Relaxed surfaces of Zn2AgAlO4 (Pmn21)

Miller indices refer to the conventional cell with roughly a = 6.8 Å, b = 5.6 Å, c = 5.2 Å. A slab's termination, or an adsorbate's site, needn't be the most stable one. Unless it was free, the lattice is the bulk crystal's, which may come from another functional.

A (110) slab (6 Ag, 6 Al, 24 O and 12 Zn atoms), relaxed in r2SCAN:
48
Lattice="5.3317 0 0 0 8.649 0 0 0 26.4084" pbc="T T F"
Ag 2.424 7.682 7.222
O 0.347 8.202 7.342
O 3.543 5.953 7.785
Zn 0.006 6.431 7.887
O 0.709 2.266 8.427
Al 0.028 0.661 8.643
Zn 2.547 2.265 8.735
O 3.614 0.723 8.919
O 0.977 5.21 9.01
Al 2.725 5.377 9.203
O 3.406 3.779 9.524
Zn 0.018 3.621 9.639
O 0.779 0.115 10.179
Zn 2.714 8.383 10.37
O 2.986 6.44 10.623
Ag 5.316 6.672 10.754
Ag 2.614 2.838 11.545
O 0.298 2.988 11.559
Zn 0.034 1.012 11.768
O 3.422 0.721 11.961
Zn 2.685 5.839 12.491
O 0.732 5.669 12.693
Al 0.019 4.075 12.935
O 0.941 0.015 13.227
O 3.607 4.237 13.182
Al 2.685 0.177 13.473
O 3.398 7.231 13.715
Zn 0.019 7.062 13.918
O 0.756 3.53 14.448
Zn 2.699 3.24 14.64
O 2.964 1.264 14.85
Ag 5.28 1.414 14.864
Ag 2.65 6.229 15.654
O 0.321 6.461 15.785
Zn 0.048 4.518 16.039
O 3.445 4.137 16.229
Zn 2.684 0.63 16.77
O 0.74 0.473 16.884
Al 0.059 7.523 17.205
O 3.643 7.691 17.398
O 0.948 3.529 17.489
Zn 5.212 1.987 17.673
Al 2.694 3.59 17.765
O 3.375 1.986 17.982
Zn 2.672 6.47 18.522
O 0.877 6.948 18.624
O 3.013 4.698 19.067
Ag 5.09 5.218 19.187

A (010) slab (4 Ag, 4 Al, 16 O and 8 Zn atoms), relaxed in r2SCAN:
32
Lattice="5.3317 0 0 0 6.7183 0 0 0 23.5073" pbc="T T F"
O 3.461 1.975 7.292
O 3.461 4.743 7.292
Ag 2.747 0 7.464
Zn 5.271 1.738 7.647
O 0.946 3.359 7.643
Zn 5.271 4.98 7.647
Al 2.688 3.359 7.973
O 0.41 0 8.357
O 2.898 3.359 9.763
Al 0.01 0 10.105
Ag 5.213 3.359 10.071
O 3.597 0 10.294
Zn 2.686 1.655 10.758
Zn 2.686 5.064 10.758
O 0.728 1.401 10.888
O 0.728 5.317 10.888
O 3.393 1.958 12.619
O 3.393 4.76 12.619
Zn 0.02 1.704 12.749
Zn 0.02 5.014 12.749
O 0.931 3.359 13.213
Ag 2.547 0 13.436
Al 2.676 3.359 13.403
O 0.232 0 13.745
O 3.075 3.359 15.15
Al 0.022 0 15.535
O 3.612 0 15.864
Zn 2.605 1.621 15.861
Zn 2.605 5.097 15.861
Ag 0.081 3.359 16.043
O 0.796 1.384 16.215
O 0.796 5.334 16.215

A (230) slab (14 Ag, 14 Al, 56 O and 28 Zn atoms), relaxed in r2SCAN:
112
Lattice="5.3317 0 0 0 22.9106 0 0 0 27.2013" pbc="T T F"
Ag 2.517 22.042 7.17
O 3.703 20.302 7.373
O 0.454 22.552 7.39
Zn 0.178 20.683 7.551
O 1.172 19.212 8.318
Al 2.917 19.372 8.615
Ag 2.37 7.651 8.736
O 3.713 17.833 8.703
Al 0.079 0.491 8.858
O 0.305 8.175 8.949
O 0.747 2.113 8.967
O 3.526 5.881 8.988
O 3.662 0.514 9.133
Zn 0.186 17.813 9.125
Zn 5.323 6.326 9.187
Zn 2.588 2.057 9.253
Ag 2.571 16.577 9.975
O 0.967 4.922 10.066
O 3.034 20.21 10.228
O 3.416 3.423 10.305
Al 2.717 5.047 10.279
O 0.813 22.573 10.274
Zn 0.03 3.233 10.386
Al 5.286 9.045 10.415
Ag 0.036 20.428 10.421
Zn 2.757 22.159 10.353
O 0.604 10.678 10.483
O 3.263 14.553 10.65
O 3.535 9.074 10.671
O 0.378 16.613 10.668
Zn 2.448 10.612 10.753
Zn 5.08 14.8 10.81
O 0.793 13.462 11.663
O 0.72 8.238 11.826
O 3.259 11.989 11.815
O 2.974 5.852 11.861
Zn 2.656 7.808 11.908
Zn 5.203 11.74 11.942
Al 2.538 13.607 11.898
Zn 2.715 19.247 11.94
Zn 0.057 0.285 11.992
Ag 2.635 2.098 12.115
Ag 5.311 6.053 12.067
O 0.744 19.078 12.148
O 3.444 22.856 12.106
O 0.317 2.268 12.164
Al 0.01 17.477 12.186
O 3.598 17.561 12.383
O 0.953 21.928 13.234
O 3.406 20.421 13.419
O 2.834 14.328 13.511
Al 2.701 22.037 13.489
Zn 2.693 4.907 13.586
O 3.388 8.491 13.639
Zn 0.011 8.801 13.595
Ag 2.495 10.619 13.574
Ag 5.161 14.517 13.628
Zn 2.677 16.335 13.606
O 0.722 16.644 13.562
Zn 0.027 20.229 13.615
Al 0.036 3.099 13.712
O 0.168 10.807 13.691
O 0.74 4.714 13.782
O 3.619 3.208 13.967
O 0.932 7.575 14.818
Al 2.676 7.659 15.015
O 2.983 22.868 15.038
Ag 5.301 0.127 15.086
O 0.778 2.28 15.095
O 3.41 6.058 15.053
Ag 2.645 19.083 15.135
Zn 2.723 1.94 15.21
Zn 0.05 5.889 15.261
Al 5.204 11.529 15.304
Zn 2.537 13.395 15.26
Zn 5.321 17.328 15.294
O 0.308 19.284 15.341
O 0.593 13.147 15.386
O 3.385 16.898 15.376
O 3.458 11.674 15.538
Zn 2.414 10.336 16.391
Zn 5.114 14.524 16.448
O 3.044 8.523 16.533
O 0.869 16.062 16.53
O 0.597 10.583 16.552
O 3.27 14.458 16.719
Zn 0.091 2.977 16.848
Ag 2.702 4.708 16.781
Al 2.621 16.091 16.787
Zn 2.696 21.902 16.815
O 3.479 2.563 16.927
Al 0.051 20.089 16.922
O 0.75 21.713 16.896
O 0.368 4.926 16.973
O 3.633 20.214 17.136
Ag 5.237 8.559 17.227
Zn 5.254 0.168 17.949
Zn 2.657 18.81 18.014
O 0.996 1.712 18.068
Zn 2.852 7.323 18.077
O 3.413 0.112 18.234
O 0.86 19.255 18.214
Al 2.745 1.734 18.343
O 2.97 16.96 18.252
O 1.047 7.303 18.499
Ag 5.036 17.485 18.466
Al 0.251 5.764 18.586
O 3.838 5.924 18.884
Zn 2.844 4.453 19.65
O 3.12 2.583 19.811
O 1.037 4.834 19.828
Ag 5.183 3.094 20.031

A (120) slab (10 Ag, 10 Al, 40 O and 20 Zn atoms), relaxed in r2SCAN:
80
Lattice="5.3317 0 0 0 14.4986 0 0 0 27.8146" pbc="T T F"
O 3.595 3.74 7.271
Ag 2.412 5.492 7.288
Zn 0.066 4.108 7.519
O 0.356 5.984 7.569
O 1.056 2.554 8.127
O 3.577 1.148 8.334
Al 2.804 2.692 8.414
Zn 0.058 1.068 8.755
Al 5.327 6.671 9.124
Ag 2.791 13.936 9.281
O 3.579 6.666 9.397
O 0.661 8.272 9.423
Zn 2.502 8.178 9.711
O 3.408 12.002 9.938
O 2.971 3.35 10.1
O 0.444 14.221 10.103
Zn 5.221 12.374 10.155
Ag 5.301 3.527 10.333
O 0.74 5.686 10.429
Zn 2.683 5.263 10.462
O 3.331 9.405 10.924
O 0.884 10.923 10.867
Zn 5.276 9.196 10.978
Al 2.628 11.017 11.119
Al 0.054 0.395 11.714
Zn 2.721 2.166 11.678
O 3.641 0.463 11.916
O 0.753 2.002 11.865
Zn 0 6.089 12.213
O 3.387 5.746 12.28
Ag 2.574 7.871 12.568
O 0.258 8.039 12.62
O 2.927 11.633 12.765
Ag 5.247 11.782 13.007
Zn 2.736 13.615 12.998
O 0.784 13.921 12.985
O 3.379 3.176 13.288
O 0.906 4.685 13.287
Zn 5.328 2.942 13.451
Al 2.654 4.76 13.552
Al 5.32 8.672 14.262
Zn 2.662 10.49 14.364
O 3.572 8.747 14.527
O 0.713 10.256 14.527
Ag 2.581 1.65 14.808
O 3.45 14.009 14.83
Zn 0.07 14.315 14.816
O 0.261 1.799 15.049
O 2.924 5.393 15.195
Ag 5.24 5.562 15.246
O 0.721 7.686 15.535
Zn 2.665 7.343 15.602
O 3.419 11.43 15.95
O 0.975 12.969 15.899
Zn 0.055 11.266 16.136
Al 2.72 13.037 16.101
Al 5.294 2.415 16.696
Zn 2.61 4.236 16.837
O 3.55 2.509 16.948
O 0.665 4.027 16.89
O 3.406 7.746 17.386
Zn 0.017 8.169 17.353
Ag 2.635 9.905 17.482
Zn 2.555 1.058 17.66
O 0.305 10.083 17.715
O 3.11 13.71 17.712
O 0.742 1.43 17.876
Zn 5.168 5.254 18.104
O 3.327 5.16 18.392
O 0.913 6.766 18.418
Ag 0.126 13.994 18.534
Al 2.661 6.761 18.691
Zn 2.724 12.364 19.06
Al 0.138 10.74 19.4
O 0.911 12.284 19.48
O 3.722 10.878 19.687
O 3.021 7.448 20.245
Zn 2.732 9.324 20.296
Ag 5.078 7.94 20.527
O 0.929 9.692 20.543
